Relaxed structures: I4/mmm KAgO(110) on I41/amd TiO2(101)

1 cell of KAgO(110) on 2 of TiO2(101), with [001] along [1-1-1]; the film is strained by +3.0% and +0.7% in the plane and −1.1% along its normal. The learned potential PET-MAD placed the film on the substrate, for up to three pairs of terminations. DFT then relaxed up to 6 Å on each side of the interface, with the rest of the substrate held and the rest of the film rigid, and the same atoms of each slab alone.

The strained slab of I4/mmm KAgO(110) alone (12 Ag, 12 K and 12 O atoms), relaxed in r2SCAN+rVV10:
36
Lattice="1.8927 5.1208 0 -7.5706 0 0 0 0 32" pbc="T T F"
K -1.071 1 6.912
K -2.271 4.374 6.914
O -3.538 1.934 7.113
Ag -5.456 2.689 7.113
O 0.196 3.444 7.113
Ag -3.531 1.934 9.161
Ag 0.188 3.434 9.16
O -3.532 1.934 11.204
Ag -5.457 2.679 11.235
O 0.19 3.424 11.203
K -0.987 0.95 11.332
K -2.352 4.408 11.331
K -3.305 1.856 13.813
K -0.03 3.494 13.813
Ag -6.398 0.116 13.919
O -0.756 0.852 13.947
O -2.577 4.499 13.947
Ag -0.77 0.852 15.991
Ag -2.566 4.498 15.99
O -0.755 0.859 18.034
O -2.58 4.497 18.032
Ag -6.399 0.118 18.062
K -3.305 1.854 18.168
K -0.03 3.494 18.167
K -0.976 0.933 20.651
K -2.358 4.416 20.651
O -3.523 1.939 20.785
Ag -5.452 2.676 20.756
O 0.19 3.413 20.785
Ag -3.512 1.934 22.827
Ag 0.177 3.434 22.826
O -3.529 1.931 24.872
Ag -5.453 2.692 24.889
O 0.193 3.447 24.872
K -1.062 0.995 25.103
K -2.271 4.374 25.101
